Relaxed structures from a DFT study of interstitial O in amorphous In-Ga-Zn oxide (In:Ga:Zn = 2:1:3)

They can include metastable forms and reference structures, such as a clean host or a free molecule. Learned potentials proposed many of the starting structures, and made any amorphous part.

A periodic cell (Ga12In24O91Zn36), relaxed in r2SCAN:
163
Lattice="12.6884 0 0 0 12.6884 0 0 0 12.6884" pbc="T T T"
O 4.366 5.493 0.054
Ga 6.184 5.968 0.088
Zn 8.777 10.274 0.191
O 1.486 1.822 0.32
O 6.963 0.283 0.646
In 6.045 2.396 0.585
Ga 1.205 3.612 0.632
O 12.397 12.184 0.578
O 2.203 9.405 0.736
O 4.134 11.974 0.725
O 12.073 3.829 0.825
O 12.087 9.6 0.826
Zn 8.342 4.16 0.948
Zn 11.042 5.458 1.035
O 5.601 7.796 0.955
O 8.799 8.413 1.023
In 0.611 7.954 1.376
O 9.564 11.58 1.404
In 8.832 0.943 1.499
Zn 3.875 8.4 1.472
In 5.974 11.291 1.644
O 10.895 1.461 1.734
Ga 3.483 5.479 1.665
O 7.199 5.836 1.691
O 4.384 2.467 1.759
Ga 11.316 11.077 1.776
In 0.488 0.844 1.986
O 2.216 4.226 2.034
O 2.567 7.055 2.032
Zn 2.891 10.904 1.959
Zn 3.81 0.728 2.081
O 7.449 2.603 2.125
O 11.653 6.863 2.134
Zn 7.123 8.387 2.075
O 9.737 4.437 2.218
Zn 10.202 8.219 2.329
O 4.388 9.855 2.665
O 2.249 12.555 2.83
O 7.263 10.188 2.859
In 11.104 3.106 2.991
O 4.631 5.223 3.137
O 10.644 9.91 3.212
Ga 6.351 5.855 3.318
O 12.248 11.98 3.287
O 5.349 12.638 3.284
O 0.346 2.418 3.407
Zn 6.644 1.453 3.464
Zn 4.238 3.307 3.484
O 8.313 0.433 3.628
O 0.589 8.314 3.614
Zn 1.398 4.025 3.779
Zn 9.213 5.315 3.807
In 8.901 11.07 3.812
Zn 2.227 7.24 4.04
O 9.707 7.222 4.026
O 6.547 7.644 3.96
Zn 5.043 8.924 4.264
In 11.853 6.779 4.384
In 12.571 10.132 4.358
O 11.048 4.765 4.466
O 1.098 5.738 4.543
O 7.478 5.165 4.62
O 5.612 2.529 4.704
Zn 11.653 0.52 4.787
Zn 2.151 12.428 4.837
O 2.727 2.963 4.863
O 10.576 2.199 4.968
O 1.799 10.561 5.081
O 3.69 7.693 5.185
In 8.224 7.848 5.322
In 5.332 11.979 5.255
Zn 8.931 1.07 5.447
O 10.113 12.144 5.375
O 8.396 9.884 5.633
Zn 6.883 3.702 5.672
O 4.928 10.065 5.838
O 0.63 0.652 5.87
O 11.457 9.385 5.942
O 3.653 0.292 6.022
Ga 11.134 3.688 5.955
Ga 1.37 2.339 6.065
In 4.278 2.424 6.333
Zn 0.877 5.649 6.528
O 11.912 6.635 6.514
In 2.938 9.59 6.513
Zn 10.123 10.609 6.547
O 6.934 12.278 6.525
O 7.953 2.34 6.604
O 0.184 3.63 6.581
O 5.212 4.35 6.753
In 4.27 6.483 6.79
O 8.623 7.128 7.184
O 1.365 8.229 7.22
Zn 7.49 10.588 7.291
O 2.537 5.555 7.425
O 2.523 2.301 7.529
O 10.33 4.335 7.46
Ga 12.413 9.018 7.462
Zn 12.532 12.685 7.691
Zn 6.875 1.028 7.823
O 0.155 10.771 7.945
Zn 8.742 3.431 8.033
O 3.825 8.258 8.044
O 11.097 1.229 8.091
In 10.519 6.477 8.052
O 5.043 1.564 8.158
O 9.319 11.13 8.221
In 3.223 0.332 8.339
O 5.726 6.385 8.336
O 3.105 10.899 8.326
Zn 2.382 4.028 8.599
Ga 5.632 4.577 8.582
O 6.875 9.383 8.715
Ga 2.206 7.688 8.815
O 11.357 8.325 8.817
In 7.42 7.347 8.93
Zn 9.626 0.338 8.954
O 1.196 0.164 9.148
In 11.71 2.986 9.133
O 7.175 3.844 9.11
In 4.838 9.854 9.166
O 7.834 0.905 9.483
Ga 1.203 10.938 9.534
O 0.996 3.28 9.671
O 4.179 4.122 9.671
Zn 9.461 10.1 9.739
O 9.718 3.253 9.832
O 11.808 5.287 9.8
O 9.164 6.553 9.769
Zn 4.772 2.274 10.015
O 2.099 6.291 9.982
O 1.411 8.972 9.967
O 5.213 11.667 10.184
O 3.323 1.108 10.466
Zn 10.045 4.969 10.62
O 12.301 10.799 10.733
In 1.344 1.578 10.847
In 7.899 2.725 10.789
In 11.97 8.728 10.816
Ga 0.554 5.731 10.89
O 4.377 8.734 10.863
O 9.759 12.623 10.959
O 11.921 1.641 11.054
Zn 3.392 5.256 11.1
O 8.825 11.498 11.146
O 9.876 9.063 11.233
O 2.183 11.202 11.223
In 6.867 12.348 11.209
O 6.054 1.721 11.304
O 6.896 7.103 11.36
Zn 2.715 9.286 11.48
Zn 3.832 12.191 11.512
Zn 11.581 12.445 11.474
In 8.916 7.339 11.877
Zn 5.927 8.792 11.943
O 1.677 4.728 11.97
O 12.682 7.16 12.008
O 6.841 4.191 12.274
O 9.666 5.508 12.392
O 9.048 2.427 12.55
O 6.816 10.392 12.483
Zn 0.77 10.746 12.528
Zn 10.996 2.404 12.588

A periodic cell (Ga12In24O91Zn36), relaxed in HSE06:
163
Lattice="12.6884 0 0 0 12.6884 0 0 0 12.6884" pbc="T T T"
O 4.372 5.496 0.053
Ga 6.19 5.968 0.086
Zn 8.749 10.289 0.246
O 1.487 1.826 0.327
In 6.055 2.4 0.581
Ga 1.206 3.615 0.632
O 12.41 12.187 0.603
O 6.965 0.279 0.653
O 2.197 9.396 0.735
O 4.149 11.959 0.735
O 12.08 3.832 0.831
Zn 8.345 4.157 0.938
O 12.088 9.61 0.9
Zn 11.029 5.455 1.021
O 5.599 7.792 0.95
O 8.816 8.414 1.005
In 0.612 7.959 1.377
O 9.582 11.606 1.403
In 8.825 0.952 1.504
Zn 3.875 8.392 1.473
Ga 3.487 5.48 1.659
O 7.201 5.845 1.685
In 5.979 11.286 1.651
O 10.879 1.465 1.752
O 4.421 2.439 1.778
Ga 11.321 11.099 1.809
In 0.504 0.841 1.994
O 2.237 4.214 2.023
O 2.563 7.049 2.028
Zn 2.911 10.893 1.962
Zn 3.829 0.706 2.092
O 7.451 2.592 2.113
O 11.664 6.863 2.114
Zn 7.132 8.38 2.055
O 9.743 4.429 2.204
Zn 10.232 8.249 2.311
O 4.396 9.836 2.667
O 7.303 10.193 2.817
O 2.252 12.546 2.831
In 11.105 3.108 2.991
O 4.641 5.225 3.121
O 10.626 9.935 3.236
Ga 6.357 5.856 3.311
O 12.262 11.979 3.308
O 5.357 12.608 3.304
Zn 6.625 1.447 3.45
O 0.34 2.414 3.386
Zn 4.245 3.316 3.485
O 8.306 0.441 3.627
O 0.581 8.311 3.613
Zn 1.409 4.013 3.766
Zn 9.215 5.321 3.79
In 8.894 11.094 3.815
Zn 2.226 7.233 4.039
O 9.717 7.227 4.003
O 6.562 7.644 3.95
In 11.863 6.757 4.348
Zn 5.032 8.898 4.272
O 11.054 4.763 4.439
In 12.569 10.119 4.359
O 1.1 5.73 4.526
O 7.476 5.138 4.592
O 5.598 2.515 4.71
Zn 11.65 0.532 4.79
Zn 2.127 12.418 4.844
O 2.719 2.957 4.867
O 10.584 2.222 4.97
O 1.78 10.552 5.112
O 3.697 7.66 5.194
In 8.245 7.89 5.27
In 5.305 11.978 5.274
Zn 8.94 1.107 5.427
O 10.102 12.17 5.375
O 8.388 9.909 5.614
Zn 6.863 3.699 5.668
O 4.903 10.063 5.818
O 0.62 0.665 5.883
O 3.637 0.294 6.02
Ga 11.129 3.72 5.954
O 11.469 9.43 5.96
Ga 1.363 2.347 6.071
In 4.266 2.413 6.331
Zn 0.87 5.643 6.509
O 11.909 6.648 6.465
In 2.943 9.598 6.529
Zn 10.111 10.634 6.538
O 7.944 2.34 6.605
O 0.179 3.645 6.556
O 6.877 12.267 6.554
O 5.19 4.337 6.759
In 4.247 6.476 6.81
O 8.604 7.19 7.135
O 1.379 8.246 7.221
Zn 7.484 10.589 7.286
O 10.252 4.416 7.386
O 2.516 5.564 7.447
O 2.519 2.297 7.524
Ga 12.433 9.037 7.46
Zn 12.553 0.013 7.711
Zn 6.869 1.036 7.831
Zn 8.744 3.439 8.026
In 10.48 6.509 7.963
O 0.145 10.778 7.989
O 11.114 1.238 8.144
O 3.828 8.257 8.052
O 5.026 1.56 8.155
O 9.3 11.125 8.221
In 3.22 0.334 8.344
O 5.736 6.367 8.31
O 3.146 10.911 8.317
Zn 2.379 4.014 8.605
Ga 5.627 4.564 8.579
O 6.867 9.376 8.716
Ga 2.206 7.691 8.814
O 11.398 8.274 8.784
In 7.413 7.351 8.878
Zn 9.621 0.327 8.956
O 7.163 3.827 9.11
O 1.214 0.154 9.17
In 4.84 9.861 9.176
In 11.722 2.937 9.251
O 7.837 0.91 9.494
Ga 1.191 10.939 9.568
O 1.02 3.223 9.685
O 4.182 4.116 9.674
O 9.153 6.575 9.707
O 9.717 3.272 9.817
O 11.839 5.228 9.833
Zn 9.39 10.107 9.752
Zn 4.775 2.262 10.02
O 2.1 6.31 9.998
O 1.412 8.979 9.957
O 5.242 11.651 10.211
O 3.334 1.088 10.474
Zn 10.044 5.015 10.57
In 7.905 2.726 10.783
In 11.962 8.713 10.763
O 12.308 10.774 10.775
In 1.367 1.551 10.873
Ga 0.559 5.748 10.907
O 4.379 8.759 10.867
O 9.759 12.567 10.948
O 11.939 1.618 11.094
Zn 3.39 5.254 11.101
O 9.888 9.036 11.189
O 2.177 11.195 11.239
O 8.818 11.501 11.162
In 6.869 12.36 11.23
O 6.067 1.727 11.313
O 6.905 7.099 11.367
Zn 2.703 9.276 11.475
Zn 3.839 12.163 11.514
Zn 11.568 12.422 11.513
In 8.912 7.351 11.858
Zn 5.932 8.786 11.944
O 1.675 4.737 11.979
O 0.004 7.197 11.994
O 6.842 4.188 12.279
O 9.672 5.534 12.358
O 9.047 2.414 12.534
O 6.809 10.392 12.497
Zn 0.754 10.723 12.55
Zn 10.998 2.401 12.618

A periodic cell (Ga12In24O91Zn36, charge -1, net moment 1 μB), relaxed in r2SCAN:
163
Lattice="12.6884 0 0 0 12.6884 0 0 0 12.6884" pbc="T T T"
O 4.388 5.702 0.017
Zn 9.013 10.217 0.072
O 1.455 1.875 0.296
O 6.984 0 0.577
In 6.044 2.141 0.572
Ga 1.181 3.671 0.58
O 12.341 12.255 0.553
O 12.039 3.864 0.742
O 2.177 9.523 0.763
O 12.093 9.648 0.825
O 4.126 11.984 0.769
Zn 8.439 3.946 0.858
O 5.656 9.088 0.91
Zn 11.004 5.493 1
O 8.861 8.419 0.993
O 9.628 11.546 1.283
In 0.618 8.013 1.352
In 8.836 0.805 1.479
Ga 3.485 5.558 1.627
O 6.923 6.254 1.612
Zn 3.927 8.616 1.556
O 10.863 1.486 1.749
O 4.389 2.47 1.708
Ga 11.352 11.104 1.784
In 5.859 11.156 1.76
In 0.461 0.895 1.965
O 7.471 2.453 2.045
O 2.201 4.32 1.96
O 2.682 7.19 1.999
Zn 7.176 8.392 2.004
Zn 2.798 10.968 2.03
Zn 3.816 0.741 2.127
O 11.663 6.872 2.11
O 9.681 4.443 2.176
Zn 10.218 8.252 2.335
O 7.348 10.222 2.853
O 2.216 12.647 2.857
In 11.068 3.124 2.997
O 4.195 9.987 2.978
O 4.591 5.221 3.109
O 10.652 9.948 3.224
O 0.344 2.503 3.336
Ga 6.268 5.933 3.301
O 12.25 12.017 3.292
O 5.382 12.681 3.288
Zn 4.284 3.301 3.449
Zn 6.731 1.438 3.536
O 8.398 0.417 3.643
O 0.563 8.363 3.579
Zn 1.444 4.061 3.74
Zn 9.205 5.373 3.759
O 6.481 7.731 3.821
In 8.914 11.044 3.913
Zn 2.22 7.33 4.006
O 9.683 7.256 4.015
O 11.005 4.779 4.44
In 11.854 6.787 4.373
Zn 5.022 8.912 4.435
In 12.541 10.156 4.386
O 7.449 5.124 4.451
O 1.119 5.787 4.46
O 5.651 2.556 4.685
Zn 11.652 0.515 4.81
O 2.766 2.967 4.811
Zn 2.137 12.458 4.853
O 10.611 2.206 4.979
O 3.562 7.801 5.239
O 1.731 10.617 5.156
In 5.301 12.004 5.249
In 8.145 7.801 5.338
Zn 8.978 1.052 5.498
O 10.151 12.113 5.465
O 8.418 9.838 5.646
Zn 6.91 3.764 5.668
O 0.631 0.695 5.874
Ga 11.196 3.719 5.939
O 3.65 0.349 6.008
Ga 1.42 2.364 6.037
O 11.466 9.363 5.975
O 4.939 10.141 5.965
O 6.245 7.308 6.205
In 4.316 2.49 6.335
O 6.979 12.32 6.437
O 0.26 3.684 6.478
Zn 1.02 5.711 6.472
O 11.989 6.567 6.476
In 2.925 9.604 6.52
O 7.989 2.379 6.579
Zn 10.107 10.537 6.643
O 5.332 4.331 6.812
In 4.374 6.576 6.838
O 8.859 7.029 7.12
Zn 7.45 10.594 7.225
O 2.685 5.449 7.308
O 1.397 8.226 7.264
O 2.557 2.336 7.512
O 10.431 4.259 7.504
Ga 12.452 9.024 7.481
Zn 12.534 12.672 7.677
Zn 6.911 1.045 7.768
Zn 8.781 3.427 8.03
O 0.169 10.77 7.978
O 11.07 1.155 8.137
O 5.078 1.558 8.148
In 10.657 6.428 8.086
O 3.842 8.308 8.079
In 3.233 0.372 8.318
O 3.11 10.944 8.345
O 9.218 11.029 8.261
Zn 2.367 4.049 8.611
Ga 5.645 4.563 8.645
O 5.672 6.375 8.634
O 6.879 9.354 8.622
In 7.477 7.33 8.655
O 11.535 8.208 8.842
Ga 2.245 7.801 8.888
Zn 9.683 0.158 9.039
O 1.216 0.195 9.104
O 7.208 3.82 9.126
In 4.882 9.907 9.127
In 11.695 2.917 9.166
O 7.902 0.906 9.414
Ga 1.251 10.991 9.552
O 0.985 3.227 9.668
O 4.187 4.083 9.725
O 11.809 5.296 9.823
O 9.131 6.59 9.755
O 9.734 3.273 9.858
O 2.088 6.281 9.885
Zn 4.804 2.234 10.022
O 1.478 9.053 10.046
Zn 9.021 10.225 9.985
O 5.331 11.678 10.216
O 3.336 1.109 10.47
Zn 10.027 5.01 10.604
In 7.926 2.672 10.747
O 4.401 8.809 10.839
In 11.997 8.82 10.797
O 12.356 10.884 10.756
In 1.321 1.501 10.852
Ga 0.556 5.806 10.877
O 9.455 12.047 10.919
O 11.874 1.54 11.041
Zn 3.403 5.319 11.065
In 7.156 12.293 11.084
O 9.97 9.08 11.24
O 2.228 11.321 11.242
O 6.123 1.637 11.276
Zn 11.269 12.376 11.449
O 6.868 7.081 11.488
O 7.531 10.196 11.463
Zn 3.953 12.214 11.515
Zn 2.812 9.432 11.553
Zn 6.083 8.905 11.721
In 8.908 7.377 11.815
O 1.694 4.798 11.939
O 0.032 7.227 11.998
O 6.866 4.058 12.355
O 9.597 5.503 12.38
O 9.066 2.268 12.491
Zn 0.766 10.864 12.505
Zn 11.035 2.355 12.587
Ga 6.249 5.785 12.641

A periodic cell (Ga12In24O91Zn36, charge -1, net moment 1 μB), relaxed in HSE06:
163
Lattice="12.6884 0 0 0 12.6884 0 0 0 12.6884" pbc="T T T"
O 4.391 5.7 0.018
Zn 9.009 10.205 0.093
O 1.448 1.883 0.288
In 6.057 2.149 0.566
Ga 1.18 3.675 0.574
O 12.36 12.258 0.572
O 6.987 12.684 0.572
O 12.045 3.868 0.741
O 2.171 9.514 0.754
O 4.141 11.975 0.775
Zn 8.448 3.933 0.851
O 5.661 9.098 0.908
O 12.099 9.658 0.88
Zn 11 5.488 1.005
O 8.869 8.412 0.997
O 9.654 11.566 1.25
In 0.614 8.02 1.359
In 8.834 0.799 1.474
Zn 3.923 8.62 1.536
Ga 3.49 5.563 1.626
O 6.913 6.253 1.613
O 4.425 2.445 1.726
O 10.85 1.487 1.757
Ga 11.354 11.123 1.805
In 5.864 11.152 1.764
O 2.216 4.315 1.944
In 0.475 0.897 1.964
O 7.477 2.431 2.033
O 2.678 7.188 1.992
Zn 7.175 8.398 2.003
Zn 2.809 10.967 2.019
Zn 3.837 0.72 2.14
O 11.666 6.877 2.106
O 9.689 4.431 2.172
Zn 10.23 8.271 2.345
O 7.371 10.242 2.829
O 2.216 12.644 2.851
In 11.065 3.116 2.999
O 4.189 9.972 2.962
O 4.597 5.228 3.101
O 10.633 9.975 3.241
O 0.338 2.503 3.31
Ga 6.273 5.944 3.303
O 12.262 12.013 3.306
O 5.385 12.648 3.31
Zn 4.3 3.312 3.45
Zn 6.716 1.42 3.518
O 8.398 0.416 3.641
O 0.549 8.358 3.584
Zn 1.455 4.051 3.723
Zn 9.204 5.374 3.748
O 6.493 7.733 3.834
In 8.899 11.056 3.929
Zn 2.215 7.326 4.003
O 9.686 7.255 4.019
O 11.004 4.773 4.428
O 7.446 5.097 4.425
O 1.115 5.779 4.442
In 11.857 6.767 4.357
Zn 5.004 8.904 4.415
In 12.535 10.145 4.386
O 5.643 2.534 4.689
Zn 11.648 0.515 4.809
O 2.764 2.962 4.81
Zn 2.119 12.444 4.851
O 10.622 2.218 4.978
O 3.559 7.789 5.245
O 1.714 10.607 5.172
In 8.155 7.814 5.333
In 5.286 12.001 5.273
Zn 8.987 1.08 5.481
O 10.137 12.128 5.468
O 8.407 9.842 5.643
Zn 6.888 3.759 5.66
O 0.626 0.702 5.877
Ga 11.197 3.735 5.938
O 4.915 10.133 5.936
O 3.637 0.345 6.003
Ga 1.423 2.363 6.034
O 11.476 9.399 5.991
O 6.245 7.223 6.169
In 4.309 2.469 6.33
O 0.265 3.688 6.444
Zn 1.012 5.692 6.449
O 11.98 6.565 6.453
In 2.928 9.605 6.52
O 6.939 12.306 6.465
O 7.987 2.381 6.579
Zn 10.097 10.553 6.638
O 5.311 4.302 6.813
In 4.351 6.583 6.854
O 8.846 7.063 7.122
Zn 7.454 10.592 7.242
O 2.667 5.471 7.329
O 1.397 8.25 7.265
O 2.556 2.329 7.504
O 10.42 4.283 7.491
Ga 12.461 9.053 7.488
Zn 12.551 0.006 7.691
Zn 6.904 1.052 7.774
Zn 8.783 3.432 8.029
O 0.159 10.787 8.011
O 5.061 1.546 8.145
In 10.651 6.447 8.057
O 3.836 8.309 8.081
O 11.075 1.161 8.163
In 3.228 0.372 8.324
O 3.136 10.954 8.335
O 9.213 11.017 8.269
Zn 2.372 4.036 8.607
Ga 5.644 4.555 8.634
O 5.699 6.362 8.592
O 6.84 9.334 8.603
In 7.479 7.339 8.665
O 11.544 8.204 8.827
Ga 2.237 7.804 8.879
Zn 9.673 0.154 9.04
O 1.227 0.194 9.121
O 7.197 3.802 9.127
In 4.873 9.914 9.136
In 11.681 2.898 9.209
O 7.894 0.905 9.425
Ga 1.239 10.997 9.575
O 0.971 3.208 9.65
O 4.191 4.084 9.72
O 9.13 6.614 9.744
O 11.82 5.311 9.826
O 9.731 3.292 9.861
O 2.091 6.307 9.902
Zn 4.804 2.227 10.023
O 1.472 9.058 10.032
Zn 9.058 10.241 10.013
O 5.345 11.667 10.239
O 3.331 1.111 10.473
Zn 10.035 5.041 10.585
In 7.93 2.668 10.743
O 4.408 8.826 10.841
In 11.998 8.806 10.775
O 12.353 10.863 10.783
In 1.326 1.513 10.853
Ga 0.56 5.823 10.878
O 9.466 12.059 10.915
O 11.883 1.537 11.057
Zn 3.401 5.317 11.065
In 7.16 12.292 11.093
O 9.986 9.06 11.248
O 2.225 11.311 11.246
O 6.13 1.646 11.283
O 6.878 7.081 11.499
Zn 2.798 9.419 11.537
O 7.55 10.201 11.458
Zn 3.949 12.208 11.515
Zn 11.274 12.369 11.476
Zn 6.092 8.91 11.723
In 8.908 7.38 11.822
O 1.684 4.79 11.923
O 0.051 7.253 11.995
O 6.869 4.06 12.36
O 9.608 5.519 12.37
O 9.063 2.263 12.481
Zn 0.758 10.848 12.519
Zn 11.037 2.356 12.602
Ga 6.252 5.785 12.647

A periodic cell (Ga12In24O91Zn36, charge -2), relaxed in r2SCAN:
163
Lattice="12.6884 0 0 0 12.6884 0 0 0 12.6884" pbc="T T T"
O 4.365 5.683 0.024
O 1.45 1.884 0.287
O 6.979 0.005 0.596
In 6.036 2.118 0.56
Ga 1.166 3.681 0.571
O 12.323 12.253 0.55
O 12.027 3.874 0.738
O 2.161 9.54 0.779
O 12.065 9.647 0.808
O 4.103 12.016 0.769
Zn 8.318 4.044 0.936
Zn 10.972 5.499 0.992
O 8.845 8.45 0.977
O 5.649 9.12 0.951
O 9.606 11.544 1.291
In 0.607 8.021 1.353
In 8.837 0.824 1.486
Ga 3.472 5.565 1.637
O 7.063 5.801 1.582
Zn 3.929 8.639 1.615
O 4.381 2.5 1.691
O 10.876 1.488 1.76
Ga 11.333 11.104 1.782
In 5.83 11.207 1.773
In 0.442 0.904 1.953
O 7.446 2.468 2.046
O 2.175 4.34 1.954
O 2.684 7.206 2.004
Zn 7.229 8.561 2.024
Zn 2.793 10.983 2.04
Zn 3.779 0.784 2.118
O 11.662 6.871 2.105
O 9.695 4.428 2.185
Zn 10.206 8.248 2.321
O 7.283 10.324 2.948
O 2.2 12.663 2.855
In 11.083 3.131 3.004
O 4.189 10.024 3.018
O 4.588 5.238 3.108
Ga 6.304 5.891 3.238
O 10.65 9.95 3.221
O 5.357 0.058 3.284
O 0.36 2.511 3.331
O 12.248 12.017 3.289
Zn 4.308 3.314 3.444
Zn 6.744 1.461 3.555
O 6.486 7.706 3.637
O 0.572 8.37 3.575
O 8.418 0.449 3.653
Zn 1.454 4.074 3.749
Zn 9.215 5.378 3.756
In 8.926 11.06 3.935
Zn 2.242 7.35 4.024
O 9.678 7.265 3.995
In 11.847 6.803 4.395
In 12.551 10.162 4.38
O 11.011 4.787 4.453
O 7.461 5.201 4.511
O 1.131 5.809 4.453
Zn 5.102 8.874 4.451
O 5.679 2.606 4.694
Zn 11.663 0.51 4.813
O 2.793 2.975 4.801
Zn 2.148 12.457 4.851
O 10.643 2.207 4.991
O 3.607 7.806 5.243
O 1.742 10.618 5.161
In 5.308 12.007 5.222
In 8.061 7.73 5.299
Zn 9.004 1.057 5.509
O 10.166 12.101 5.477
O 8.431 9.793 5.624
Zn 6.939 3.8 5.7
O 0.643 0.696 5.877
Ga 11.234 3.728 5.944
O 3.661 0.361 5.992
Ga 1.448 2.361 6.023
O 11.495 9.341 5.963
O 4.981 10.149 5.955
In 4.346 2.515 6.343
O 0.31 3.703 6.434
O 6.343 7.463 6.439
O 6.988 12.321 6.414
Zn 1.091 5.745 6.467
O 12.035 6.55 6.492
In 2.968 9.601 6.506
O 8.008 2.38 6.575
Zn 10.101 10.478 6.627
O 5.374 4.35 6.853
In 4.505 6.613 6.876
O 8.968 6.974 7.026
Zn 7.43 10.561 7.164
O 2.754 5.487 7.313
O 1.433 8.233 7.258
O 2.578 2.345 7.503
O 10.478 4.207 7.533
Ga 12.48 9.014 7.474
Zn 12.525 12.665 7.679
Zn 6.933 1.034 7.769
Zn 8.791 3.415 8.043
O 0.174 10.765 7.973
O 5.09 1.534 8.134
In 10.669 6.423 8.091
O 3.874 8.336 8.092
O 11.057 1.122 8.169
O 9.222 11 8.235
In 3.235 0.37 8.3
O 3.126 10.948 8.338
In 7.393 7.295 8.379
Zn 2.37 4.069 8.593
Ga 5.636 4.557 8.712
O 6.967 9.396 8.695
O 5.61 6.345 8.844
O 11.56 8.2 8.833
Ga 2.277 7.806 8.886
Zn 9.681 0.076 9.052
O 1.216 0.194 9.093
O 7.181 3.726 9.106
In 4.913 9.908 9.148
In 11.668 2.91 9.175
O 7.92 0.875 9.418
Ga 1.257 10.989 9.544
O 0.969 3.225 9.631
O 4.154 4.028 9.744
O 9.035 6.592 9.696
O 11.785 5.318 9.84
O 9.721 3.282 9.882
O 2.083 6.288 9.881
Zn 8.797 10.098 9.885
Zn 4.818 2.198 10.014
O 1.478 9.058 10.034
O 5.324 11.681 10.217
O 3.325 1.103 10.459
Zn 9.967 5.048 10.575
O 12.349 10.894 10.749
In 1.314 1.513 10.835
In 7.923 2.647 10.765
In 11.96 8.839 10.784
Ga 0.543 5.833 10.871
O 4.377 8.824 10.854
O 9.425 11.979 10.956
O 11.864 1.544 11.053
Zn 3.396 5.307 11.054
In 7.154 12.277 11.095
O 9.914 9.072 11.171
O 2.215 11.325 11.243
O 6.114 1.569 11.271
Zn 11.244 12.38 11.434
O 7.478 10.179 11.488
Zn 3.942 12.215 11.509
O 6.815 7.077 11.611
Zn 2.784 9.433 11.563
In 8.846 7.382 11.77
Zn 6.04 8.878 11.762
O 1.671 4.802 11.922
O 0.035 7.261 11.988
O 6.824 3.979 12.243
O 9.572 5.529 12.37
O 9.05 2.273 12.521
Zn 0.749 10.869 12.501
Zn 11.003 2.382 12.587
Ga 6.223 5.694 12.627
Zn 9.072 10.264 12.657

A periodic cell (Ga12In24O91Zn36, charge -2), relaxed in HSE06:
163
Lattice="12.6884 0 0 0 12.6884 0 0 0 12.6884" pbc="T T T"
O 4.37 5.676 0.027
O 1.435 1.897 0.275
In 6.049 2.115 0.556
Ga 1.158 3.689 0.567
O 12.347 12.257 0.565
O 6.98 12.686 0.594
O 12.026 3.878 0.738
O 2.159 9.528 0.772
O 4.118 12.001 0.777
Zn 8.319 4.03 0.941
O 5.655 9.124 0.947
O 12.075 9.658 0.861
Zn 10.962 5.495 0.998
O 8.852 8.433 0.978
O 9.638 11.567 1.243
In 0.602 8.027 1.359
In 8.837 0.815 1.48
Ga 3.475 5.566 1.636
O 7.056 5.79 1.588
Zn 3.926 8.639 1.595
O 4.415 2.468 1.709
O 10.866 1.487 1.767
Ga 11.338 11.123 1.798
In 5.836 11.194 1.777
In 0.454 0.907 1.949
O 2.188 4.331 1.938
O 7.451 2.444 2.038
O 2.682 7.2 1.998
Zn 7.228 8.555 2.019
Zn 2.806 10.976 2.037
Zn 3.803 0.756 2.133
O 11.663 6.875 2.102
O 9.698 4.417 2.188
Zn 10.215 8.264 2.331
O 2.199 12.659 2.848
O 7.322 10.332 2.904
In 11.078 3.122 3.005
O 4.189 10.002 3.004
O 4.595 5.238 3.1
Ga 6.309 5.892 3.244
O 10.631 9.977 3.233
O 5.363 0.018 3.307
O 0.352 2.512 3.304
O 12.26 12.012 3.301
Zn 4.321 3.318 3.446
Zn 6.732 1.439 3.539
O 8.419 0.442 3.649
O 6.496 7.703 3.64
O 0.555 8.364 3.579
Zn 1.462 4.064 3.733
Zn 9.214 5.381 3.752
Zn 2.236 7.347 4.017
O 9.679 7.265 4.001
In 8.913 11.068 3.953
O 11.01 4.78 4.444
O 1.128 5.802 4.435
In 11.85 6.782 4.381
Zn 5.084 8.859 4.447
In 12.544 10.15 4.377
O 7.459 5.175 4.497
O 5.67 2.578 4.7
Zn 11.661 0.51 4.811
O 2.791 2.97 4.801
Zn 2.128 12.444 4.85
O 10.654 2.219 4.988
O 1.725 10.608 5.172
In 8.066 7.743 5.3
O 3.596 7.796 5.251
In 5.287 12.011 5.252
Zn 9.016 1.083 5.492
O 10.155 12.116 5.479
O 8.417 9.801 5.62
Zn 6.918 3.789 5.696
O 0.638 0.705 5.88
Ga 11.241 3.742 5.944
O 4.949 10.148 5.929
O 3.643 0.363 5.99
Ga 1.453 2.36 6.024
O 11.507 9.377 5.979
In 4.337 2.5 6.342
O 0.319 3.709 6.402
Zn 1.091 5.732 6.445
O 6.348 7.432 6.421
O 6.95 12.313 6.439
O 12.027 6.54 6.469
In 2.966 9.601 6.507
O 8.009 2.381 6.577
Zn 10.09 10.489 6.62
O 5.356 4.325 6.854
In 4.503 6.628 6.887
O 8.972 7.016 7.03
Zn 7.433 10.564 7.181
O 2.747 5.518 7.332
O 1.429 8.252 7.256
O 2.578 2.345 7.5
O 10.48 4.214 7.53
Ga 12.489 9.046 7.482
Zn 12.542 12.687 7.693
Zn 6.925 1.042 7.776
Zn 8.794 3.414 8.046
O 0.171 10.783 8.003
O 5.071 1.526 8.134
In 10.671 6.442 8.07
O 3.869 8.342 8.093
O 11.062 1.129 8.187
O 9.214 10.995 8.237
In 3.23 0.372 8.309
O 3.15 10.961 8.328
In 7.389 7.312 8.365
Zn 2.374 4.066 8.589
Ga 5.633 4.549 8.702
O 6.927 9.389 8.679
O 5.628 6.334 8.818
O 11.564 8.207 8.818
Ga 2.272 7.803 8.872
Zn 9.669 0.08 9.048
O 1.227 0.195 9.111
O 7.173 3.715 9.109
In 11.65 2.9 9.197
In 4.905 9.916 9.155
O 7.911 0.881 9.429
O 0.947 3.216 9.611
Ga 1.25 10.993 9.566
O 4.157 4.03 9.743
O 9.027 6.611 9.683
O 11.79 5.351 9.838
O 9.718 3.298 9.888
O 2.085 6.307 9.895
Zn 8.846 10.126 9.913
Zn 4.814 2.192 10.02
O 1.476 9.059 10.017
O 5.336 11.674 10.24
O 3.313 1.107 10.466
Zn 9.975 5.078 10.556
In 1.31 1.532 10.832
In 7.924 2.648 10.765
In 11.963 8.827 10.762
O 12.351 10.873 10.774
Ga 0.544 5.854 10.871
O 4.387 8.842 10.855
O 9.435 11.985 10.933
O 11.866 1.54 11.061
Zn 3.39 5.307 11.056
In 7.158 12.277 11.102
O 9.933 9.054 11.183
O 2.217 11.309 11.246
O 6.12 1.576 11.279
Zn 2.771 9.414 11.546
O 7.497 10.186 11.48
Zn 3.936 12.21 11.509
Zn 11.248 12.37 11.457
O 6.822 7.075 11.631
In 8.845 7.38 11.764
Zn 6.052 8.882 11.759
O 1.656 4.799 11.909
O 0.054 7.29 11.985
O 6.828 3.976 12.25
O 9.582 5.543 12.358
O 9.044 2.263 12.515
Zn 0.747 10.853 12.514
Zn 11.001 2.381 12.599
Ga 6.227 5.689 12.634
Zn 9.065 10.236 12.682
